Relaxed structures from a DFT study of CHCHCHCHCH adsorbed on Ni(111)

They can include metastable forms and reference structures, such as a clean host or a free molecule. Learned potentials proposed many of the starting structures, and made any amorphous part.

A slab (C5H5Ni64, net moment 37.8 μB), relaxed in rev-vdW-DF2 with the first 32 atoms held:
74
Lattice="9.8909 0 0 -4.9455 8.5658 0 0 0 22.5" pbc="T T F"
Ni 0 0 6
Ni 2.473 0 6
Ni 4.946 0 6
Ni 7.418 0 6
Ni -1.236 2.141 6
Ni 1.236 2.141 6
Ni 3.709 2.141 6
Ni 6.182 2.141 6
Ni -2.473 4.283 6
Ni 0 4.283 6
Ni 2.473 4.283 6
Ni 4.946 4.283 6
Ni -3.709 6.424 6
Ni -1.236 6.424 6
Ni 1.236 6.424 6
Ni 3.709 6.424 6
Ni 0 1.428 8.019
Ni 2.473 1.428 8.019
Ni 4.946 1.428 8.019
Ni 7.418 1.428 8.019
Ni -1.236 3.569 8.019
Ni 1.236 3.569 8.019
Ni 3.709 3.569 8.019
Ni 6.182 3.569 8.019
Ni -2.473 5.71 8.019
Ni 0 5.71 8.019
Ni 2.473 5.71 8.019
Ni 4.946 5.71 8.019
Ni -3.709 7.852 8.019
Ni -1.236 7.852 8.019
Ni 1.236 7.852 8.019
Ni 3.709 7.852 8.019
Ni 1.25 0.717 10.036
Ni 3.714 0.718 10.034
Ni 6.189 0.719 10.034
Ni 8.653 0.717 10.037
Ni 2.471 2.852 10.039
Ni 7.428 2.852 10.04
Ni -1.232 4.996 10.02
Ni 1.24 4.996 10.02
Ni 3.716 4.999 10.02
Ni 6.183 5 10.02
Ni 0.006 7.136 10.019
Ni -2.467 7.152 10.04
Ni 2.479 7.152 10.039
Ni 4.952 7.151 10.025
Ni 0.003 2.842 10.064
Ni 4.95 2.845 10.053
Ni -2.477 4.324 12.009
Ni 0.006 4.338 12.013
Ni 2.49 4.325 12.009
Ni 4.952 4.293 12.023
Ni -3.697 6.418 12.015
Ni -1.231 6.421 12.027
Ni 1.247 6.42 12.026
Ni 3.714 6.416 12.014
Ni 0.01 8.519 12.004
Ni 4.955 8.524 12.01
Ni 3.728 2.15 12.08
Ni 6.179 2.15 12.078
Ni -1.238 2.203 12.116
Ni 1.252 2.204 12.109
Ni -2.42 8.538 12.118
Ni 2.438 8.535 12.117
C 2.489 1.292 13.493
C 7.414 1.279 13.497
C 0.006 1.13 13.743
H 4.955 8.544 13.746
H 6.492 1.628 14.031
H 3.408 1.659 14.022
C 1.276 1.731 14.094
C 8.625 1.723 14.099
H 1.286 2.53 14.848
H -1.281 2.514 14.861

A slab (C5H5Ni64, net moment 37.7 μB), relaxed in rev-vdW-DF2 with the first 32 atoms held:
74
Lattice="9.8909 0 0 -4.9455 8.5658 0 0 0 22.5" pbc="T T F"
Ni 0 0 6
Ni 2.473 0 6
Ni 4.946 0 6
Ni 7.418 0 6
Ni -1.236 2.141 6
Ni 1.236 2.141 6
Ni 3.709 2.141 6
Ni 6.182 2.141 6
Ni -2.473 4.283 6
Ni 0 4.283 6
Ni 2.473 4.283 6
Ni 4.946 4.283 6
Ni -3.709 6.424 6
Ni -1.236 6.424 6
Ni 1.236 6.424 6
Ni 3.709 6.424 6
Ni 0 1.428 8.019
Ni 2.473 1.428 8.019
Ni 4.946 1.428 8.019
Ni 7.418 1.428 8.019
Ni -1.236 3.569 8.019
Ni 1.236 3.569 8.019
Ni 3.709 3.569 8.019
Ni 6.182 3.569 8.019
Ni -2.473 5.71 8.019
Ni 0 5.71 8.019
Ni 2.473 5.71 8.019
Ni 4.946 5.71 8.019
Ni -3.709 7.852 8.019
Ni -1.236 7.852 8.019
Ni 1.236 7.852 8.019
Ni 3.709 7.852 8.019
Ni 3.701 0.707 10.04
Ni 6.187 0.709 10.02
Ni 8.669 0.712 10.043
Ni 0.013 2.846 10.036
Ni 2.483 2.85 10.033
Ni 4.943 2.841 10.037
Ni 7.438 2.84 10.038
Ni -1.228 4.989 10.034
Ni 1.23 4.981 10.038
Ni 3.721 4.996 10.014
Ni 6.19 4.994 10.018
Ni 0.001 7.131 10.021
Ni 2.479 7.131 10.023
Ni -2.472 7.153 10.041
Ni 4.956 7.156 10.038
Ni 1.235 0.729 10.056
Ni 6.192 2.127 12.014
Ni 4.961 4.275 12.017
Ni 7.396 4.28 12.012
Ni 2.526 4.351 12.005
Ni -1.232 6.413 12.018
Ni 1.233 6.418 12.023
Ni 3.711 6.412 12.019
Ni 6.184 6.386 12.009
Ni 0.025 8.534 12.011
Ni 2.447 8.536 12.007
Ni 3.765 2.131 12.076
Ni 8.641 2.11 12.098
Ni -0.026 4.299 12.081
Ni -2.479 8.52 12.11
Ni 4.91 8.508 12.127
Ni 1.33 2.29 12.16
C 2.434 1.422 13.437
C 0.02 2.739 13.457
C 1.726 0.313 14.011
C -0.522 1.503 13.969
H 3.296 1.829 14.028
C 0.27 0.283 14.074
H -0.068 3.64 14.106
H 8.48 1.528 14.615
H 4.779 8.051 14.684
H -2.702 8.194 14.698

A slab (C5H5Ni64, net moment 37.7 μB), relaxed in rev-vdW-DF2 with the first 32 atoms held:
74
Lattice="9.8909 0 0 -4.9455 8.5658 0 0 0 22.5" pbc="T T F"
Ni 0 0 6
Ni 2.473 0 6
Ni 4.946 0 6
Ni 7.418 0 6
Ni -1.236 2.141 6
Ni 1.236 2.141 6
Ni 3.709 2.141 6
Ni 6.182 2.141 6
Ni -2.473 4.283 6
Ni 0 4.283 6
Ni 2.473 4.283 6
Ni 4.946 4.283 6
Ni -3.709 6.424 6
Ni -1.236 6.424 6
Ni 1.236 6.424 6
Ni 3.709 6.424 6
Ni 0 1.428 8.019
Ni 2.473 1.428 8.019
Ni 4.946 1.428 8.019
Ni 7.418 1.428 8.019
Ni -1.236 3.569 8.019
Ni 1.236 3.569 8.019
Ni 3.709 3.569 8.019
Ni 6.182 3.569 8.019
Ni -2.473 5.71 8.019
Ni 0 5.71 8.019
Ni 2.473 5.71 8.019
Ni 4.946 5.71 8.019
Ni -3.709 7.852 8.019
Ni -1.236 7.852 8.019
Ni 1.236 7.852 8.019
Ni 3.709 7.852 8.019
Ni 1.243 0.706 10.023
Ni 3.72 0.731 10.039
Ni 6.183 0.728 10.041
Ni 8.656 0.706 10.021
Ni 7.411 2.848 10.039
Ni 0.005 2.85 10.02
Ni 2.488 2.853 10.043
Ni -1.238 4.982 10.037
Ni 1.256 4.981 10.038
Ni 3.723 4.987 10.036
Ni 6.193 4.991 10.033
Ni -2.46 7.137 10.014
Ni 0.009 7.135 10.018
Ni 2.481 7.13 10.034
Ni 4.939 7.122 10.038
Ni 4.945 2.87 10.056
Ni -1.211 2.109 12.011
Ni 1.211 2.111 12.007
Ni 0.011 4.268 12.014
Ni -1.22 6.416 12.017
Ni 1.215 6.42 12.012
Ni -3.656 6.492 12.006
Ni 0.003 8.526 12.009
Ni -2.47 8.552 12.019
Ni 2.479 8.553 12.018
Ni 4.943 8.558 12.023
Ni 3.675 2.083 12.127
Ni 6.177 2.094 12.109
Ni -2.415 4.272 12.076
Ni 2.46 4.25 12.097
Ni 3.684 6.438 12.082
Ni 5.041 4.429 12.16
C 6.147 3.562 13.437
C 3.729 4.877 13.457
C 5.44 2.452 14.012
C 3.19 3.638 13.967
H 7.01 3.969 14.026
C 3.985 2.42 14.074
H 3.64 5.776 14.108
H 2.3 3.66 14.611
H 3.549 1.621 14.683
H 5.959 1.768 14.698

A slab (C5H5Ni64, net moment 37.7 μB), relaxed in rev-vdW-DF2 with the first 32 atoms held:
74
Lattice="9.8909 0 0 -4.9455 8.5658 0 0 0 22.5" pbc="T T F"
Ni 0 0 6
Ni 2.473 0 6
Ni 4.946 0 6
Ni 7.418 0 6
Ni -1.236 2.141 6
Ni 1.236 2.141 6
Ni 3.709 2.141 6
Ni 6.182 2.141 6
Ni -2.473 4.283 6
Ni 0 4.283 6
Ni 2.473 4.283 6
Ni 4.946 4.283 6
Ni -3.709 6.424 6
Ni -1.236 6.424 6
Ni 1.236 6.424 6
Ni 3.709 6.424 6
Ni 0 1.428 8.019
Ni 2.473 1.428 8.019
Ni 4.946 1.428 8.019
Ni 7.418 1.428 8.019
Ni -1.236 3.569 8.019
Ni 1.236 3.569 8.019
Ni 3.709 3.569 8.019
Ni 6.182 3.569 8.019
Ni -2.473 5.71 8.019
Ni 0 5.71 8.019
Ni 2.473 5.71 8.019
Ni 4.946 5.71 8.019
Ni -3.709 7.852 8.019
Ni -1.236 7.852 8.019
Ni 1.236 7.852 8.019
Ni 3.709 7.852 8.019
Ni 1.247 0.707 10.033
Ni 3.712 0.723 10.039
Ni 6.19 0.716 10.021
Ni 8.666 0.727 10.038
Ni 0.016 2.848 10.036
Ni 4.934 2.847 10.041
Ni 7.43 2.852 10.034
Ni -1.212 4.987 10.038
Ni 1.246 4.984 10.042
Ni 3.7 4.978 10.039
Ni 6.189 4.99 10.018
Ni -2.461 7.146 10.037
Ni 0.007 7.136 10.02
Ni 2.483 7.136 10.023
Ni 4.953 7.128 10.014
Ni 2.46 2.848 10.056
Ni 7.425 0.006 12.023
Ni 6.197 2.142 12.018
Ni -2.479 4.303 12.012
Ni 4.982 4.3 12.009
Ni -3.693 6.413 12.017
Ni -1.217 6.421 12.014
Ni 3.723 6.428 12.019
Ni 1.251 6.462 12.007
Ni 4.914 8.486 12.006
Ni 0.042 8.559 12.011
Ni 3.749 2.167 12.11
Ni 8.632 2.157 12.083
Ni 0.023 4.31 12.096
Ni 2.507 4.342 12.128
Ni -2.434 8.519 12.075
Ni 1.159 1.985 12.161
C 2.462 1.454 13.436
C 0.124 2.905 13.459
H 2.536 0.5 14.021
C 3.077 2.614 14.015
C 0.937 3.987 13.962
H -0.696 2.537 14.116
C 2.389 3.897 14.074
H 0.48 4.755 14.603
H 3.925 2.497 14.704
H 2.868 4.67 14.683

A slab (C5H5Ni64, net moment 38.2 μB), relaxed in rev-vdW-DF2 with the first 32 atoms held:
74
Lattice="9.8909 0 0 -4.9455 8.5658 0 0 0 22.5" pbc="T T F"
Ni 0 0 6
Ni 2.473 0 6
Ni 4.946 0 6
Ni 7.418 0 6
Ni -1.236 2.141 6
Ni 1.236 2.141 6
Ni 3.709 2.141 6
Ni 6.182 2.141 6
Ni -2.473 4.283 6
Ni 0 4.283 6
Ni 2.473 4.283 6
Ni 4.946 4.283 6
Ni -3.709 6.424 6
Ni -1.236 6.424 6
Ni 1.236 6.424 6
Ni 3.709 6.424 6
Ni 0 1.428 8.019
Ni 2.473 1.428 8.019
Ni 4.946 1.428 8.019
Ni 7.418 1.428 8.019
Ni -1.236 3.569 8.019
Ni 1.236 3.569 8.019
Ni 3.709 3.569 8.019
Ni 6.182 3.569 8.019
Ni -2.473 5.71 8.019
Ni 0 5.71 8.019
Ni 2.473 5.71 8.019
Ni 4.946 5.71 8.019
Ni -3.709 7.852 8.019
Ni -1.236 7.852 8.019
Ni 1.236 7.852 8.019
Ni 3.709 7.852 8.019
Ni 6.177 0.708 10.041
Ni 8.669 0.714 10.02
Ni 0.013 2.845 10.024
Ni 2.483 2.841 10.031
Ni 4.943 2.841 10.043
Ni 7.412 2.846 10.031
Ni -1.233 5.005 10.026
Ni 1.237 4.989 10.012
Ni 3.718 4.991 10.018
Ni 6.194 5 10.021
Ni 0.002 7.143 10.029
Ni 2.48 7.137 10.017
Ni 4.958 7.138 10.02
Ni 1.266 0.701 10.065
Ni 3.712 0.709 10.072
Ni -2.462 7.16 10.066
Ni 8.652 2.136 12.013
Ni 1.205 2.159 12.05
Ni 0.002 4.273 12.007
Ni 2.473 4.321 11.996
Ni 4.968 4.311 12.009
Ni 7.421 4.27 12.014
Ni 1.282 6.388 11.996
Ni 3.72 6.418 12.023
Ni 6.154 6.404 12.018
Ni 4.921 8.536 12.015
Ni 2.519 8.553 12.009
Ni 6.211 2.145 12.053
Ni 3.734 2.223 12.099
Ni -1.224 6.372 12.055
Ni 0.095 8.528 12.088
Ni -2.495 8.541 12.342
C 2.377 1.496 13.482
C -1.198 7.732 13.478
H 1.401 1.862 13.928
H -1.351 6.705 13.93
C 3.541 2.057 14.095
C -0.138 8.479 14.083
C 4.78 1.344 14.164
H 5.631 1.844 14.635
H 0.644 7.958 14.649
H 3.465 2.995 14.657
